Relaxed surfaces of Co15Ni3Pb (P-3)

Miller indices refer to the conventional cell with roughly a = 4.3 Å, c = 29.1 Å. A slab's termination, or an adsorbate's site, needn't be the most stable one. Unless it was free, the lattice is the bulk crystal's, which may come from another functional.

A (0001) slab (30 Co, 6 Ni and 2 Pb atoms, net moment 58.5 μB), relaxed in r2SCAN:
38
Lattice="4.2827 0 0 -2.1413 3.7089 0 0 0 41.2008" pbc="T T F"
Pb 2.141 1.236 7.249
Ni 0.679 1.237 9.461
Ni -1.409 2.502 9.461
Ni 0.731 3.678 9.461
Co 2.141 1.236 11.445
Co 0 0 11.477
Co 0 2.473 11.478
Co -0.711 1.236 13.487
Co 1.426 2.475 13.487
Co -0.715 3.707 13.487
Co 2.855 0.001 15.519
Co 0.714 1.236 15.519
Co 2.855 2.472 15.519
Co 0 0 17.552
Co 2.141 1.236 17.554
Co 0 2.473 17.55
Co -0.713 1.237 19.584
Co 1.427 2.473 19.584
Co -0.714 3.708 19.584
Co 2.855 0.001 21.617
Co 0.715 1.236 21.617
Co 2.854 2.472 21.617
Co 0 0 23.649
Co 0 2.473 23.647
Co 2.141 1.236 23.65
Co -0.714 1.237 25.682
Co 1.427 2.472 25.682
Co -0.713 3.708 25.682
Co 2.856 0.002 27.714
Co 0.715 1.234 27.714
Co 2.853 2.472 27.714
Co 0 0 29.723
Co 2.141 1.236 29.723
Co 0 2.473 29.756
Ni 1.411 0.031 31.739
Ni 3.551 1.206 31.739
Ni 1.462 2.472 31.739
Pb 0 2.473 33.952

A (10-10) slab (90 Co, 18 Ni and 6 Pb atoms, net moment 179.1 μB), relaxed in r2SCAN with the first 38 atoms held:
114
Lattice="4.2827 0 0 0 28.9747 0 0 0 24.3451" pbc="T T F"
Co 0.714 1.018 10.936
Co 2.141 3.05 10.936
Co 3.569 5.085 10.936
Co 0.714 7.115 10.935
Co 2.141 9.13 10.936
Ni 3.558 11.136 10.919
Co 2.141 19.844 10.936
Co 3.569 21.86 10.937
Co 0.713 23.889 10.936
Co 2.141 25.924 10.936
Co 3.569 27.957 10.936
Ni 0.725 17.838 10.952
Co 2.855 1.018 12.172
Co 0 3.051 12.172
Co 1.427 5.085 12.172
Co 2.854 7.115 12.172
Co 0 9.148 12.172
Ni 1.448 11.136 12.171
Pb 0 13.39 12.172
Ni 2.864 17.838 12.154
Co 0 19.842 12.172
Co 1.427 21.86 12.171
Co 2.855 23.889 12.172
Co 0 25.924 12.172
Co 1.427 27.957 12.172
Co 0.714 1.018 13.408
Co 2.141 3.05 13.408
Co 3.569 5.085 13.408
Co 0.714 7.115 13.409
Co 2.141 9.133 13.408
Ni 3.56 11.136 13.426
Pb 2.141 15.584 13.408
Ni 0.694 17.838 13.409
Co 2.141 19.827 13.408
Co 3.57 21.86 13.408
Co 0.714 23.889 13.408
Co 2.141 25.924 13.408
Co 3.569 27.957 13.408
Co 2.814 0.935 7.342
Co 4.226 2.962 7.35
Co 4.247 8.985 7.343
Co 1.389 27.904 7.345
Co 1.368 4.983 7.366
Co 2.777 7.012 7.361
Ni 1.369 10.965 7.368
Ni 2.901 17.946 7.391
Co 0.007 19.908 7.365
Co 1.461 21.875 7.366
Co 2.858 23.885 7.364
Co 4.266 25.893 7.353
Co 0.723 1.017 8.421
Co 2.138 3.026 8.427
Co 3.541 5.042 8.424
Co 0.672 7.034 8.44
Co 2.11 9.033 8.407
Ni 3.551 10.964 8.449
Co 2.151 19.885 8.422
Co 3.605 21.911 8.441
Co 0.742 23.924 8.424
Co 2.162 25.953 8.423
Co 3.582 27.973 8.426
Ni 0.742 17.926 8.47
Pb 2.823 13.306 9.091
Pb 0.724 15.605 9.631
Co 2.851 1.008 9.7
Co 4.274 3.028 9.702
Co 1.411 5.047 9.708
Co 2.831 7.054 9.706
Co 4.258 9.059 9.709
Ni 1.396 11.084 9.698
Ni 2.864 17.811 9.717
Co 0.001 19.86 9.72
Co 1.441 21.895 9.709
Co 2.864 23.909 9.706
Co 0.004 25.933 9.701
Co 1.428 27.956 9.7
Co 2.853 1.018 14.645
Co 4.278 3.041 14.641
Co 1.42 5.066 14.641
Co 2.84 7.083 14.631
Co 4.27 9.106 14.637
Ni 1.406 11.11 14.607
Co 0.028 19.898 14.631
Co 1.449 21.912 14.636
Co 2.871 23.921 14.639
Co 0.007 25.943 14.643
Co 1.43 27.963 14.643
Ni 2.9 17.852 14.668
Co 0.697 1 15.918
Co 2.122 3.023 15.922
Co 3.553 5.06 15.921
Co 0.68 7.075 15.905
Co 2.144 9.085 15.908
Ni 3.535 11.101 15.856
Pb 1.894 13.344 15.892
Ni 0.799 17.967 15.867
Co 2.182 19.949 15.902
Co 3.607 21.925 15.908
Co 0.736 23.923 15.919
Co 2.144 25.939 15.918
Co 3.557 27.954 15.92
Pb 3.994 15.697 16.352
Co 2.885 1.063 16.998
Co 0.005 3.07 16.991
Co 1.423 5.065 16.981
Co 2.803 7.081 16.975
Co 4.226 9.056 16.993
Ni 1.359 10.968 16.978
Ni 2.919 18.035 17.016
Co 0.08 19.963 16.982
Co 1.506 21.96 16.984
Co 2.915 23.986 16.982
Co 0.054 26.008 16.993
Co 1.464 28.032 16.998

A (10-11) slab (90 Co, 18 Ni and 6 Pb atoms, net moment 179.2 μB), relaxed in r2SCAN with the first 48 atoms held:
114
Lattice="4.2827 0 0 2.1413 29.2111 0 0 0 27.0594" pbc="T T F"
Ni 1.448 10.419 11.246
Co 2.141 2.241 11.447
Co 3.569 21.212 11.384
Pb 4.283 12.654 11.534
Co 4.996 23.225 11.64
Co 3.569 4.259 11.705
Co 2.141 25.244 11.899
Co 0.714 6.273 11.964
Ni 2.864 17.068 12.081
Co 2.141 8.274 12.219
Co 3.569 27.26 12.157
Co 2.855 0.068 12.415
Co 4.283 19.053 12.353
Ni 3.56 10.259 12.492
Co 5.71 21.055 12.608
Co 4.283 2.084 12.673
Co 1.428 4.102 12.932
Co 2.855 23.068 12.867
Pb 2.141 14.673 13.039
Co 4.283 25.087 13.125
Co 2.855 6.116 13.189
Ni 4.976 16.909 13.326
Co 4.283 8.115 13.445
Co 5.71 27.103 13.383
Co 2.141 18.881 13.577
Co 2.855 29.122 13.642
Ni 1.417 10.107 13.684
Co 3.57 20.898 13.835
Co 2.141 1.927 13.9
Co 4.997 22.911 14.093
Co 3.569 3.945 14.159
Co 0.713 5.959 14.416
Co 2.141 24.929 14.351
Ni 2.866 16.75 14.568
Co 3.569 26.946 14.609
Co 2.141 7.975 14.674
Co 4.283 18.742 14.806
Ni 3.589 9.948 14.925
Co 4.997 28.965 14.868
Co 4.283 1.77 15.126
Co 5.71 20.741 15.063
Pb 2.141 12.183 15.213
Co 2.855 22.754 15.319
Co 1.427 3.788 15.384
Co 2.856 5.802 15.643
Co 4.283 24.773 15.578
Ni 5.005 16.597 15.76
Co 5.71 26.789 15.836
Ni 2.912 17.781 7.386
Co 4.322 19.718 7.603
Co 5.777 21.711 7.853
Co 2.899 23.738 8.11
Co 4.328 25.757 8.359
Ni 5.042 17.585 8.483
Co 2.164 19.574 8.636
Co 5.74 27.781 8.61
Co 0.743 0.571 8.864
Co 3.606 21.567 8.912
Co 2.152 2.571 9.126
Co 5.016 23.562 9.148
Co 3.571 4.558 9.388
Co 2.144 25.569 9.41
Pb 4.392 15.182 9.466
Co 0.681 6.562 9.646
Ni 2.849 17.368 9.672
Co 3.556 27.573 9.663
Co 2.84 0.372 9.923
Co 2.126 8.524 9.881
Co 4.304 19.385 9.923
Ni 3.536 10.456 10.141
Co 4.266 2.386 10.178
Co 5.729 21.408 10.171
Co 1.415 4.412 10.435
Co 2.869 23.404 10.42
Co 2.84 6.418 10.704
Co 4.288 25.414 10.676
Ni 5.027 17.242 10.946
Co 5.712 27.421 10.932
Co 4.309 8.432 10.956
Co 2.163 19.237 11.123
Co 0.712 0.227 11.189
Co 4.259 7.793 15.916
Co 2.117 18.599 16.07
Co 2.85 28.797 16.092
Ni 1.395 9.795 16.156
Co 2.131 1.588 16.347
Co 3.581 20.596 16.326
Pb 4.24 14.282 16.498
Co 3.549 3.592 16.598
Co 5.008 22.6 16.589
Co 2.155 24.623 16.844
Co 0.689 5.582 16.855
Ni 2.828 16.486 16.886
Co 2.094 7.566 17.103
Co 4.264 18.442 17.115
Co 3.579 26.631 17.099
Ni 3.507 9.594 17.369
Co 5.713 20.426 17.385
Co 5 28.638 17.362
Co 4.275 1.423 17.614
Co 2.835 22.428 17.636
Co 1.399 3.425 17.871
Co 4.254 24.416 17.9
Co 2.813 5.407 18.109
Pb 4.901 11.715 18.235
Co 5.665 26.414 18.161
Co 4.233 7.392 18.39
Co 2.805 28.411 18.419
Ni 1.386 9.314 18.587
Co 2.075 1.214 18.672
Co 3.502 3.223 18.914
Co 0.629 5.239 19.173
Co 2.084 7.202 19.438
Ni 3.483 9.174 19.66

A (10-10) slab (90 Co, 18 Ni and 6 Pb atoms, net moment 179 μB), relaxed in r2SCAN with the first 38 atoms held:
114
Lattice="4.2827 0 0 0 28.9747 0 0 0 24.3113" pbc="T T F"
Co 0.714 1.018 10.919
Co 2.141 3.05 10.919
Co 3.569 5.085 10.919
Co 0.714 7.115 10.92
Co 2.141 9.133 10.919
Ni 3.56 11.136 10.937
Pb 2.141 15.584 10.919
Ni 0.694 17.838 10.92
Co 2.141 19.827 10.919
Co 3.57 21.86 10.919
Co 0.714 23.889 10.919
Co 2.141 25.924 10.919
Co 3.569 27.957 10.919
Ni 1.417 11.136 12.139
Co 2.855 1.018 12.156
Co 0 3.05 12.156
Co 1.428 5.085 12.156
Co 2.855 7.115 12.155
Co 0 9.13 12.156
Ni 2.866 17.838 12.172
Co 0 19.844 12.156
Co 1.427 21.86 12.157
Co 2.855 23.889 12.156
Co 0 25.924 12.156
Co 1.428 27.957 12.156
Co 0.714 1.018 13.392
Co 2.141 3.051 13.392
Co 3.569 5.085 13.392
Co 0.713 7.115 13.392
Co 2.141 9.148 13.392
Ni 3.589 11.136 13.391
Pb 2.141 13.39 13.392
Ni 0.723 17.838 13.374
Co 2.141 19.842 13.392
Co 3.568 21.86 13.391
Co 0.714 23.889 13.392
Co 2.141 25.924 13.392
Co 3.569 27.957 13.392
Co 2.895 1.072 7.331
Co 0.017 3.084 7.336
Co 1.432 5.091 7.347
Co 2.831 7.102 7.349
Ni 2.885 18.154 7.258
Co 0.132 19.971 7.336
Co 1.507 21.98 7.344
Co 2.92 23.993 7.344
Co 0.058 26.016 7.335
Co 1.471 28.038 7.331
Co 4.28 9.091 7.358
Ni 1.399 11.043 7.369
Pb 3.678 15.775 7.856
Co 0.704 1.004 8.412
Co 2.123 3.025 8.407
Co 3.549 5.057 8.406
Co 0.687 7.074 8.423
Co 2.143 9.097 8.396
Ni 0.78 17.93 8.447
Co 2.18 19.968 8.449
Co 3.608 21.917 8.417
Co 0.733 23.93 8.409
Co 2.147 25.943 8.409
Co 3.563 27.96 8.407
Ni 3.551 11.089 8.477
Ni 2.885 17.851 9.639
Co 2.853 1.017 9.684
Co 4.278 3.041 9.685
Co 1.419 5.067 9.687
Co 2.844 7.084 9.691
Co 4.275 9.114 9.703
Ni 1.456 11.115 9.69
Co 0.03 19.875 9.693
Co 1.443 21.917 9.697
Co 2.871 23.919 9.686
Co 0.007 25.945 9.685
Co 1.43 27.963 9.684
Pb 0.067 13.364 9.779
Pb 4.216 15.611 14.532
Co 2.853 1.012 14.627
Co 4.276 3.03 14.626
Co 1.412 5.056 14.625
Co 2.84 7.058 14.615
Co 4.253 9.1 14.618
Ni 2.827 17.86 14.621
Co 0.008 19.861 14.609
Co 1.439 21.89 14.62
Co 2.864 23.907 14.624
Co 0.005 25.934 14.626
Co 1.43 27.957 14.628
Ni 1.398 11.123 14.672
Ni 0.732 17.885 15.834
Co 0.72 1.015 15.904
Co 2.136 3.032 15.902
Co 3.549 5.045 15.903
Co 0.675 7.058 15.895
Co 2.102 9.007 15.862
Ni 3.503 11.045 15.864
Co 2.14 19.877 15.916
Co 3.595 21.9 15.888
Co 0.734 23.918 15.905
Co 2.16 25.95 15.904
Co 3.579 27.97 15.899
Pb 0.605 13.199 16.455
Ni 2.884 17.932 16.942
Co 2.811 0.937 16.98
Co 4.225 2.959 16.976
Co 1.362 4.982 16.967
Co 2.776 6.995 16.967
Co 4.151 9.004 16.975
Co 0.002 19.883 16.953
Co 1.451 21.873 16.962
Co 2.85 23.884 16.964
Co 4.265 25.89 16.975
Co 1.388 27.903 16.98
Ni 1.398 10.821 17.053

A (10-11) slab (90 Co, 18 Ni and 6 Pb atoms, net moment 179.6 μB), relaxed in r2SCAN with the first 50 atoms held:
114
Lattice="4.2827 0 0 2.1413 29.2111 0 0 0 27.6306" pbc="T T F"
Co 2.141 18.881 11.428
Ni 1.417 10.107 11.534
Co 2.855 29.122 11.492
Co 3.57 20.898 11.685
Co 2.141 1.927 11.75
Co 4.997 22.911 11.943
Co 3.569 3.945 12.009
Co 2.141 24.929 12.202
Co 0.713 5.959 12.266
Ni 2.866 16.75 12.418
Co 2.141 7.975 12.524
Co 3.569 26.946 12.46
Co 4.283 18.742 12.656
Co 4.997 28.965 12.718
Ni 3.589 9.948 12.776
Co 5.71 20.741 12.913
Co 4.283 1.77 12.976
Pb 2.141 12.183 13.063
Co 1.427 3.788 13.234
Co 2.855 22.754 13.17
Co 4.283 24.773 13.428
Co 2.856 5.802 13.493
Ni 5.005 16.597 13.61
Co 4.283 7.803 13.749
Co 5.71 26.789 13.686
Co 2.141 18.583 13.882
Co 2.855 28.808 13.945
Ni 1.419 9.788 14.021
Co 3.568 20.584 14.138
Co 2.141 1.613 14.203
Co 4.997 22.597 14.396
Co 3.569 3.631 14.461
Pb 4.283 14.202 14.568
Co 0.714 5.645 14.718
Co 2.141 24.616 14.654
Ni 2.835 16.438 14.855
Co 3.569 26.632 14.912
Co 2.141 7.644 14.975
Co 4.283 18.411 15.106
Ni 3.558 9.636 15.213
Co 4.996 28.651 15.171
Co 4.283 1.457 15.429
Co 5.711 20.427 15.364
Co 2.855 22.44 15.622
Co 1.427 3.474 15.688
Co 2.854 5.488 15.945
Co 4.283 24.458 15.881
Ni 5.007 16.279 16.097
Co 5.71 26.475 16.139
Co 4.283 7.504 16.203
Ni 2.951 17.47 7.669
Co 4.362 19.41 7.909
Co 5.764 21.416 8.154
Co 2.907 23.433 8.411
Pb 3.948 15.013 8.463
Co 4.329 25.452 8.662
Ni 5.102 17.314 8.773
Co 5.744 27.472 8.914
Co 2.21 19.287 8.96
Co 0.747 0.262 9.17
Co 3.598 21.258 9.208
Co 2.158 2.27 9.431
Co 5.016 23.249 9.453
Co 3.578 4.262 9.693
Co 2.141 25.251 9.714
Co 0.696 6.261 9.949
Ni 2.889 17.064 9.981
Co 3.555 27.257 9.967
Co 2.839 0.056 10.229
Co 2.153 8.236 10.198
Co 4.316 19.091 10.227
Co 4.264 2.07 10.48
Ni 3.547 10.192 10.458
Co 5.731 21.093 10.47
Co 1.414 4.099 10.739
Co 2.871 23.092 10.724
Co 2.841 6.104 11.011
Pb 1.918 14.604 10.956
Co 4.288 25.101 10.979
Co 4.3 8.126 11.233
Ni 4.976 16.904 11.207
Co 5.712 27.108 11.234
Ni 1.448 9.481 16.424
Co 2.124 18.26 16.398
Co 2.853 28.489 16.396
Co 3.583 20.282 16.62
Co 2.136 1.285 16.652
Pb 4.506 11.782 16.674
Co 3.553 3.294 16.906
Co 5.01 22.287 16.892
Co 0.693 5.293 17.161
Ni 2.877 16.193 17.173
Co 2.16 24.316 17.15
Co 2.108 7.294 17.403
Co 4.271 18.15 17.433
Co 3.585 26.329 17.402
Ni 3.535 9.321 17.649
Co 5.728 20.125 17.682
Co 5.01 28.34 17.663
Co 4.283 1.135 17.917
Co 2.846 22.124 17.938
Co 1.408 3.136 18.178
Co 4.266 24.116 18.2
Co 2.826 5.128 18.423
Co 5.677 26.124 18.461
Co 4.214 7.099 18.67
Co 2.822 28.125 18.717
Ni 1.322 9.072 18.857
Co 2.095 0.933 18.969
Co 3.517 2.953 19.219
Pb 2.476 11.373 19.168
Co 0.66 4.969 19.477
Co 2.062 6.976 19.721
Ni 3.473 8.916 19.962

A (10-12) slab (90 Co, 18 Ni and 6 Pb atoms, net moment 179.9 μB), relaxed in r2SCAN with the first 68 atoms held:
114
Lattice="4.2827 0 0 0 29.9092 0 0 0 29.5264" pbc="T T F"
Co 0 24.501 11.594
Co 2.855 5.053 11.719
Co 3.569 20.257 11.785
Co 2.141 0.809 11.91
Ni 2.864 16.059 11.967
Co 1.428 26.47 12.098
Co 0 7.005 12.22
Co 0.713 22.223 12.287
Co 3.569 2.78 12.415
Co 0 17.996 12.481
Pb 2.141 13.564 12.623
Co 2.855 28.442 12.603
Ni 1.417 8.953 12.701
Co 2.141 24.195 12.792
Co 0.713 4.747 12.918
Co 1.427 19.95 12.981
Co 0 0.502 13.108
Ni 0.694 15.748 13.183
Co 3.569 26.163 13.296
Co 2.141 6.716 13.422
Co 2.855 21.917 13.486
Co 1.427 2.474 13.612
Co 2.141 17.674 13.675
Co 0.714 28.136 13.801
Ni 3.589 8.642 13.914
Co 0 23.888 13.99
Co 2.856 4.44 14.116
Co 3.57 19.644 14.179
Co 2.141 0.195 14.305
Ni 2.866 15.437 14.396
Pb 2.141 10.826 14.474
Co 1.427 25.857 14.494
Co 0 6.395 14.616
Co 0.714 21.61 14.682
Co 3.569 2.167 14.81
Co 0 17.385 14.877
Co 2.855 27.829 14.999
Ni 1.419 8.331 15.13
Co 2.141 23.581 15.187
Co 0.714 4.134 15.312
Co 1.427 19.337 15.378
Co 0 29.799 15.503
Ni 0.723 15.139 15.56
Co 3.569 25.55 15.691
Co 2.141 6.086 15.813
Co 2.855 21.303 15.88
Co 1.427 1.86 16.008
Co 2.141 17.076 16.074
Pb 0 12.645 16.216
Co 0.714 27.523 16.196
Ni 3.558 8.033 16.294
Co 0 23.275 16.385
Co 2.854 3.827 16.511
Co 3.568 19.03 16.574
Co 2.141 29.491 16.701
Ni 2.835 14.828 16.776
Co 1.428 25.244 16.889
Co 0 5.796 17.015
Co 0.714 20.997 17.079
Co 3.569 1.554 17.205
Co 0 16.754 17.268
Co 2.855 27.216 17.394
Ni 1.448 7.723 17.507
Co 2.141 22.968 17.583
Co 0.714 3.52 17.709
Co 1.428 18.724 17.772
Co 0 29.185 17.898
Pb 0 9.906 18.067
Ni 2.907 17.369 7.381
Co 0.04 19.243 7.855
Co 1.5 21.201 8.337
Ni 0.75 17.01 8.469
Co 2.159 18.989 8.845
Co 2.904 23.178 8.851
Co 0.05 25.155 9.344
Co 3.609 20.921 9.382
Ni 2.87 16.719 9.595
Co 1.47 27.138 9.84
Pb 3.809 14.278 9.931
Co 0.734 22.864 9.854
Co 0.041 18.634 10.11
Co 2.14 24.829 10.361
Co 2.892 29.101 10.351
Co 1.447 20.605 10.602
Ni 0.769 16.389 10.827
Co 0.038 1.14 10.862
Co 3.556 26.785 10.86
Co 2.866 22.553 11.101
Co 2.173 18.35 11.286
Co 1.449 3.088 11.37
Co 0.704 28.751 11.365
Co 2.835 20.69 18.122
Co 3.577 24.931 18.127
Co 2.112 5.444 18.218
Co 1.411 1.218 18.393
Co 4.242 22.636 18.632
Co 0.722 26.898 18.631
Ni 3.523 7.408 18.686
Co 2.83 3.155 18.885
Co 1.387 24.581 19.142
Co 2.143 28.852 19.131
Co 4.211 5.091 19.385
Co 3.549 0.898 19.636
Co 2.806 26.537 19.653
Ni 1.325 7.046 19.853
Co 0.672 2.85 20.117
Co 4.223 28.507 20.154
Co 1.367 0.571 20.643
Co 2.084 4.786 20.637
Pb 2.53 9.199 20.675
Ni 3.477 6.717 21.042
Co 2.777 2.552 21.141
Co 4.198 4.487 21.663
Ni 1.301 6.419 22.085
